Relaxed crystal structures

YbPdAl2 (Cmcm), relaxed in r2SCAN:
{"group": "Cmcm", "cell": {"a": 4.249, "b": 10.005, "c": 7.141}, "sites": [["Yb", "4c", 0, 0.0651, 0.25], ["Pd", "4c", 0, 0.7846, 0.25], ["Al", "8f", 0, 0.3506, 0.0552]]}

SrPdAl2H2 (Cmcm), no spin, relaxed in r2SCAN:
{"group": "Cmcm", "cell": {"a": 4.569, "b": 10.514, "c": 7.275}, "sites": [["Sr", "4c", 0, 0.0698, 0.25], ["Pd", "4c", 0, 0.7745, 0.25], ["Al", "8f", 0, 0.3506, 0.0562], ["H", "8e", 0.2821, 0, 0]]}

CaPdAl2 (Cmcm), relaxed in r2SCAN:
{"group": "Cmcm", "cell": {"a": 4.219, "b": 10.391, "c": 7.303}, "sites": [["Ca", "4c", 0, 0.0558, 0.25], ["Pd", "4c", 0, 0.7804, 0.25], ["Al", "8f", 0, 0.3355, 0.0578]]}

LaNiAl2H (Cmcm), no spin, relaxed in r2SCAN:
{"group": "Cmcm", "cell": {"a": 4.067, "b": 11.315, "c": 6.898}, "sites": [["La", "4c", 0, 0.0492, 0.25], ["Ni", "4c", 0, 0.7816, 0.25], ["Al", "8f", 0, 0.3171, 0.0604], ["H", "4b", 0, 0.5, 0]]}

CaNiAl2H2 (Pmmn), no spin, relaxed in r2SCAN:
{"group": "Pmmn", "origin": 2, "cell": {"a": 4.137, "b": 6.441, "c": 5.999}, "sites": [["Ca", "2a", 0.25, 0.25, 0.1056], ["Ni", "2b", 0.25, 0.75, 0.3832], ["Al", "4e", 0.25, 0.0469, 0.6277], ["H", "4e", 0.25, 0.5604, 0.8946]]}

LaCoAl2 (Cmcm), relaxed in r2SCAN:
{"group": "Cmcm", "cell": {"a": 4.216, "b": 10.202, "c": 7.079}, "sites": [["La", "4c", 0, 0.0426, 0.25], ["Co", "4c", 0, 0.7992, 0.25], ["Al", "8f", 0, 0.3235, 0.057]]}

CaCuAl2 (Cmcm), relaxed in r2SCAN:
{"group": "Cmcm", "cell": {"a": 4.077, "b": 10.646, "c": 7.083}, "sites": [["Ca", "4c", 0, 0.0539, 0.25], ["Cu", "4c", 0, 0.7766, 0.25], ["Al", "8f", 0, 0.3347, 0.0592]]}

SrCuAl2 (Cmcm), relaxed in r2SCAN:
{"group": "Cmcm", "cell": {"a": 4.118, "b": 11.64, "c": 7.238}, "sites": [["Sr", "4c", 0, 0.0448, 0.25], ["Cu", "4c", 0, 0.7693, 0.25], ["Al", "8f", 0, 0.3187, 0.0641]]}

CaNiAl2H (Pmn21), no spin, relaxed in r2SCAN:
{"group": "Pmn2_1", "cell": {"a": 4.119, "b": 6.131, "c": 6.335}, "sites": [["Ca", "2a", 0, 0.1012, 0], ["Ni", "2a", 0, 0.3816, 0.504], ["Al", "2a", 0, 0.6089, 0.2041], ["Al", "2a", 0, 0.6405, 0.7894], ["H", "2a", 0, 0.9043, 0.6875]]}
